Relaxed surfaces of Sc2TeS2 (Fddd)

Miller indices refer to the conventional cell with roughly a = 10.8 Å, b = 7.7 Å, c = 23.1 Å. A slab's termination, or an adsorbate's site, needn't be the most stable one. Unless it was free, the lattice is the bulk crystal's, which may come from another functional.

A (100) slab (16 S, 16 Sc and 8 Te atoms), relaxed in r2SCAN:
40
Lattice="7.5746 0 0 -3.7873 11.2975 0 0 0 23.9675" pbc="T T F"
S 5.862 3.959 7.424
S -2.074 7.338 7.424
Te 1.939 0.005 7.502
Te 1.849 11.292 7.502
Sc -0.042 2.082 7.914
Sc 3.886 5.516 7.93
Sc -0.098 5.781 7.93
Sc 3.829 9.216 7.914
S 1.789 3.929 7.962
S 1.998 7.368 7.962
Sc 5.64 0.072 10.341
Sc -1.853 11.226 10.341
S 0.077 1.786 10.377
S 3.71 9.512 10.377
Sc 1.895 3.627 10.599
Sc 1.892 7.671 10.599
S 3.7 1.786 10.741
Te -0.16 5.65 10.693
Te 3.948 5.648 10.693
S 0.087 9.511 10.741
S 1.98 3.862 13.227
S 1.807 7.435 13.227
Te 1.733 0.001 13.274
Te 2.054 11.296 13.274
Sc 3.786 2.022 13.368
Sc 0.002 9.276 13.368
S 5.604 3.863 13.591
Sc 0.041 5.577 13.626
Sc 3.747 5.721 13.626
S -1.817 7.434 13.591
Sc 1.795 0.132 16.037
S 3.892 1.719 16.005
S -0.105 9.578 16.005
Sc 1.992 11.165 16.037
Sc 5.723 3.567 16.054
Sc -1.936 7.731 16.054
S -0.181 1.689 16.543
Te 3.742 5.643 16.466
Te 0.045 5.654 16.466
S 3.968 9.608 16.543
